Relaxed structures: R3c ZnSnO3(11-20) on P21/c SrNb2O6(010)

2 cells of ZnSnO3(11-20) on 1 of SrNb2O6(010), with [2-201] along [100]; the film is strained by +3.3% and −3.8% in the plane and +0.0% along its normal. The learned potential PET-MAD placed the film on the substrate, for up to three pairs of terminations. DFT then relaxed up to 6 Å on each side of the interface, with the rest of the substrate held and the rest of the film rigid, and the same atoms of each slab alone.

The interface (28 Nb, 168 O, 28 Sn, 14 Sr and 28 Zn atoms), relaxed in r2SCAN+rVV10:
266
Lattice="7.6884 0 0 0.068 11.0025 0 0 0 51.2" pbc="T T F"
O 0.099 0.201 6.719
O 3.734 0.201 6.724
O 5.832 9.204 7.065
O 0.255 3.302 7.167
O 3.609 3.3 7.154
O 1.987 9.255 7.608
Nb 4.014 9.541 7.716
Nb 7.737 9.536 7.722
Nb 0.029 1.71 7.937
Nb 3.827 1.713 7.934
Sr 5.801 6.055 7.943
O 5.772 1.583 8.046
Sr 1.95 4.874 8.185
O 1.931 1.407 8.527
O 4.091 7.686 8.514
O 7.527 7.682 8.509
O 4.181 10.475 9.244
O 7.539 10.477 9.242
O 4.127 5.146 9.403
O 7.457 5.14 9.411
O 4.099 2.285 9.933
O 7.466 2.269 9.941
O 1.95 6.826 9.901
Nb 3.752 7.103 10.434
O 1.949 3.935 10.523
Nb 7.729 7.112 10.455
Sr 2.001 10.733 10.498
O 5.804 7.087 10.62
Sr 5.778 0.515 10.822
Nb 0.078 3.896 10.829
Nb 4.008 3.913 10.856
O 5.802 4.04 11.447
O 0.438 8.676 11.419
O 3.497 8.668 11.437
O 0.259 5.815 11.869
O 3.66 5.803 11.869
O 0.265 0.287 12.236
O 3.586 0.286 12.231
O 0.396 3.179 12.703
O 3.467 3.17 12.674
O 5.842 9.581 12.663
O 5.764 1.617 13.273
Sr 5.804 5.926 13.26
Nb 0.148 9.415 13.305
Nb 4.077 9.429 13.265
Nb 7.609 1.587 13.612
O 1.992 9.386 13.643
Nb 3.679 1.573 13.651
Sr 1.952 5.076 13.656
O 4.289 7.832 14.242
O 7.36 7.824 14.213
O 1.915 1.422 14.254
O 4.171 10.717 14.686
O 7.491 10.716 14.68
O 4.137 5.216 15.024
O 7.457 5.214 15.029
O 4.255 2.331 15.467
O 7.326 2.322 15.496
O 1.949 6.923 15.456
O 1.958 3.885 16.066
Nb 3.713 7.074 16.058
Nb 7.643 7.088 16.098
Sr 1.986 10.578 16.053
Sr 5.77 0.425 16.449
Nb 0.114 3.914 16.405
Nb 4.043 3.928 16.444
O 5.798 7.118 16.436
O 5.808 4.079 17.047
O 0.43 8.68 17.006
O 3.501 8.671 17.036
O 0.299 5.788 17.473
O 3.62 5.787 17.479
O 0.265 0.287 17.823
O 3.586 0.286 17.817
O 5.842 9.581 18.249
O 0.396 3.179 18.29
O 3.467 3.17 18.26
Sr 5.804 5.926 18.847
O 5.764 1.617 18.86
Nb 0.148 9.415 18.891
Nb 4.077 9.429 18.852
Nb 3.679 1.573 19.238
Nb 7.609 1.587 19.198
Sr 1.952 5.076 19.243
O 1.992 9.386 19.23
O 1.915 1.422 19.84
O 4.289 7.832 19.829
O 7.36 7.824 19.8
O 4.171 10.717 20.272
O 7.491 10.716 20.267
O 4.153 5.191 20.607
O 7.468 5.201 20.587
O 4.254 2.334 21.06
O 7.33 2.312 21.083
O 1.939 6.933 21.08
O 1.972 3.894 21.651
Nb 3.742 7.116 21.652
Nb 7.652 7.117 21.686
Sr 1.952 10.586 21.685
Nb 0.099 3.928 21.945
Sr 5.75 0.416 22.008
Nb 4.046 3.938 22.038
O 5.782 7.062 22.008
O 3.542 8.776 22.466
O 5.849 4.068 22.647
O 0.246 8.687 22.623
O 3.612 5.763 23.038
O 0.279 5.795 23.078
O 3.554 0.41 23.418
O 0.215 0.358 23.47
O 0.616 3.163 23.807
O 5.777 9.672 23.81
O 3.589 3.221 23.96
O 5.898 1.659 24.417
Sr 5.801 5.977 24.43
O 1.804 9.459 24.427
Nb 3.672 9.359 24.487
Nb 7.483 9.545 24.504
Sr 1.953 5.075 24.723
Nb 4.093 1.557 24.79
Nb 0.28 1.667 24.84
O 4.057 7.678 24.876
O 2.071 1.504 25.719
O 7.094 8.204 25.745
O 4.359 10.7 25.759
O 7.601 10.89 26.07
O 7.309 2.836 26.275
O 7.378 5.662 26.429
O 4.483 2.099 26.823
O 2.676 9.05 26.833
O 2.427 3.993 26.97
O 4.668 6.487 27.004
Zn 0.962 9.892 27.435
Zn 0.535 4.389 27.546
Sn 6.609 7.189 27.512
Zn 4.389 10.031 27.566
Sn 2.522 2.027 27.683
Sn 6.337 1.961 27.734
Zn 4.267 4.57 27.675
Sn 2.864 7.352 27.802
O 0.86 7.492 28.3
O 5.974 9.077 28.298
O 0.622 1.874 28.469
O 5.861 3.761 28.521
O 3.129 0.228 28.607
O 3.285 5.755 28.942
O 5.872 0.8 29.265
O 3.246 2.879 29.382
O 6.228 6.454 29.438
O 3.442 8.392 29.415
O 0.723 10.135 29.4
O 0.664 4.655 29.497
Sn 6.446 9.953 30.145
Zn 0.481 7.022 30.224
Zn 4.244 1.424 30.281
Sn 2.529 4.532 30.333
Sn 6.429 4.545 30.302
Zn 4.472 6.917 30.298
Sn 2.608 10.02 30.266
Zn 0.454 1.443 30.355
O 4.579 10.294 31.004
O 4.533 4.797 31.064
O 2.149 0.857 31.151
O 2.049 6.363 31.209
O 7.088 2.864 31.284
O 7.142 8.398 31.284
O 7.109 0.146 31.777
O 7.106 5.609 31.929
O 2.169 3.649 32.067
O 2.203 9.15 32.067
O 4.494 2.001 32.154
O 4.528 7.503 32.154
Sn 2.541 1.756 32.916
Sn 6.385 1.757 32.905
Zn 0.431 4.194 32.895
Zn 4.276 4.193 32.925
Sn 2.575 7.258 32.916
Sn 6.418 7.259 32.905
Zn 0.466 9.695 32.895
Zn 4.31 9.694 32.925
O 0.649 2.001 33.666
O 0.683 7.502 33.666
O 6.014 3.649 33.753
O 6.048 9.15 33.753
O 3.263 0.129 33.943
O 3.297 5.63 33.943
O 3.279 2.881 34.51
O 3.313 8.382 34.51
O 5.996 0.899 34.7
O 6.03 6.4 34.7
O 0.666 4.752 34.787
O 0.701 10.253 34.787
Zn 4.259 1.443 35.529
Sn 2.557 4.508 35.538
Sn 6.402 4.507 35.549
Zn 4.293 6.944 35.529
Sn 2.591 10.009 35.538
Sn 6.436 10.008 35.549
Zn 0.415 1.442 35.558
Zn 0.449 6.943 35.558
O 4.511 4.751 36.3
O 4.545 10.253 36.3
O 2.153 0.899 36.386
O 2.187 6.4 36.386
O 7.124 2.879 36.576
O 7.158 8.381 36.576
O 7.106 0.13 37.143
O 7.14 5.631 37.143
O 2.169 3.649 37.333
O 2.203 9.15 37.333
O 4.494 2.001 37.42
O 4.528 7.503 37.42
Sn 2.541 1.756 38.182
Sn 6.385 1.757 38.171
Zn 0.431 4.194 38.162
Zn 4.276 4.193 38.192
Sn 2.575 7.258 38.182
Sn 6.418 7.259 38.171
Zn 0.466 9.695 38.162
Zn 4.31 9.694 38.192
O 0.649 2.001 38.933
O 0.683 7.502 38.933
O 6.014 3.649 39.019
O 6.048 9.15 39.019
O 3.263 0.129 39.209
O 3.297 5.63 39.209
O 3.278 2.882 39.78
O 3.312 8.384 39.78
O 5.989 0.897 39.97
O 6.023 6.398 39.97
O 0.673 4.765 40.062
O 0.707 10.266 40.062
Zn 0.436 1.415 40.781
Zn 4.24 1.429 40.793
Sn 2.569 4.478 40.849
Sn 6.394 4.528 40.811
Zn 0.47 6.917 40.781
Zn 4.274 6.93 40.793
Sn 2.603 9.979 40.849
Sn 6.428 10.029 40.811
O 2.16 0.892 41.575
O 4.515 4.729 41.59
O 2.194 6.393 41.575
O 4.549 10.231 41.59
O 7.155 2.883 41.71
O 7.189 8.385 41.71
O 7.102 0.155 42.484
O 7.136 5.657 42.484
O 4.477 1.915 42.707
O 2.164 3.626 42.685
O 4.511 7.416 42.707
O 2.198 9.127 42.685
Sn 6.399 1.916 43.338
Sn 6.433 7.417 43.338
Sn 2.459 1.672 43.41
Sn 2.493 7.173 43.41
Zn 0.363 4.129 43.474
Zn 0.397 9.631 43.474
Zn 4.426 4.573 43.619
Zn 4.46 10.074 43.619
O 0.6 2.117 44.17
O 6.07 3.706 44.185
O 0.634 7.618 44.17
O 6.104 9.207 44.185
O 3.119 0.181 44.473
O 3.153 5.683 44.473

The strained slab of R3c ZnSnO3(11-20) alone (84 O, 28 Sn and 28 Zn atoms), relaxed in r2SCAN+rVV10:
140
Lattice="7.6884 0 0 0.068 11.0025 0 0 0 32" pbc="T T F"
O 6.96 0.198 7.064
O 6.994 5.699 7.064
O 4.434 2.109 7.378
O 2.211 3.709 7.356
O 4.469 7.61 7.379
O 2.244 9.21 7.357
Zn 0.583 4.595 7.923
Zn 0.617 10.096 7.923
Sn 6.295 1.681 8.132
Zn 4.189 4.123 8.085
Sn 6.33 7.182 8.132
Zn 4.223 9.624 8.085
Sn 2.546 1.925 8.211
Sn 2.58 7.426 8.212
O 0.624 1.913 8.835
O 0.658 7.415 8.835
O 6.003 3.635 8.853
O 6.036 9.135 8.853
O 3.236 0.164 9.06
O 3.271 5.666 9.06
O 3.288 2.889 9.836
O 3.323 8.391 9.836
O 5.981 0.892 9.95
O 6.015 6.393 9.95
O 0.662 4.734 9.952
O 0.696 10.235 9.952
Sn 2.537 4.54 10.736
Sn 6.402 4.484 10.691
Sn 2.571 10.041 10.736
Sn 6.436 9.985 10.69
Zn 0.389 1.436 10.752
Zn 4.272 1.422 10.765
Zn 0.423 6.937 10.752
Zn 4.306 6.924 10.765
O 4.506 4.769 11.477
O 4.54 10.27 11.477
O 2.134 0.906 11.576
O 2.168 6.408 11.576
O 7.103 2.883 11.752
O 7.137 8.384 11.752
O 7.088 0.132 12.326
O 7.122 5.633 12.326
O 2.158 3.662 12.522
O 2.192 9.163 12.522
O 4.482 2.014 12.609
O 4.516 7.515 12.609
Sn 2.53 1.769 13.371
Sn 6.373 1.77 13.361
Zn 0.42 4.206 13.351
Zn 4.265 4.205 13.381
Sn 2.564 7.27 13.371
Sn 6.407 7.271 13.361
Zn 0.454 9.708 13.351
Zn 4.299 9.706 13.381
O 0.638 2.013 14.122
O 0.672 7.514 14.122
O 6.003 3.662 14.208
O 6.037 9.163 14.208
O 3.252 0.141 14.399
O 3.286 5.642 14.399
O 3.268 2.893 14.966
O 3.302 8.394 14.966
O 5.985 0.911 15.155
O 0.655 4.764 15.242
O 6.019 6.412 15.155
O 0.689 10.266 15.242
Zn 0.403 1.454 16.014
Zn 4.247 1.456 15.984
Sn 2.546 4.52 15.994
Sn 6.391 4.519 16.005
Zn 0.437 6.956 16.014
Zn 4.281 6.957 15.984
Sn 2.58 10.022 15.994
Sn 6.425 10.021 16.005
O 2.142 0.911 16.841
O 4.499 4.764 16.755
O 2.176 6.412 16.841
O 4.533 10.265 16.755
O 7.113 2.892 17.032
O 7.147 8.393 17.032
O 7.095 0.142 17.599
O 7.129 5.644 17.599
O 2.158 3.662 17.789
O 2.192 9.163 17.789
O 4.482 2.014 17.876
O 4.516 7.515 17.876
Sn 2.53 1.769 18.638
Sn 6.373 1.77 18.627
Zn 0.42 4.206 18.617
Zn 4.265 4.205 18.647
Sn 2.564 7.27 18.638
Sn 6.407 7.271 18.627
Zn 0.454 9.708 18.617
Zn 4.299 9.706 18.647
O 0.638 2.013 19.389
O 0.672 7.514 19.389
O 6.003 3.662 19.475
O 6.037 9.163 19.475
O 3.252 0.141 19.665
O 3.286 5.642 19.665
O 3.267 2.895 20.235
O 3.301 8.396 20.235
O 5.978 0.909 20.426
O 6.012 6.41 20.426
O 0.662 4.777 20.518
O 0.696 10.278 20.518
Zn 0.425 1.428 21.236
Zn 4.229 1.441 21.249
Zn 0.459 6.929 21.236
Zn 4.262 6.942 21.249
Sn 2.557 4.49 21.305
Sn 6.382 4.54 21.267
Sn 2.591 9.991 21.305
Sn 6.416 10.041 21.267
O 2.148 0.905 22.031
O 4.503 4.742 22.046
O 2.182 6.406 22.031
O 4.537 10.243 22.046
O 7.144 2.896 22.165
O 7.178 8.397 22.165
O 7.091 0.168 22.94
O 7.125 5.669 22.94
O 2.153 3.639 23.14
O 2.187 9.14 23.14
O 4.466 1.927 23.163
O 4.5 7.429 23.163
Sn 6.388 1.928 23.794
Sn 6.422 7.429 23.794
Sn 2.447 1.684 23.865
Zn 0.352 4.142 23.93
Sn 2.481 7.186 23.865
Zn 0.386 9.643 23.93
Zn 4.415 4.586 24.075
Zn 4.449 10.087 24.075
O 0.588 2.129 24.625
O 6.059 3.718 24.64
O 0.622 7.63 24.625
O 6.093 9.219 24.64
O 3.108 0.194 24.929
O 3.142 5.695 24.929
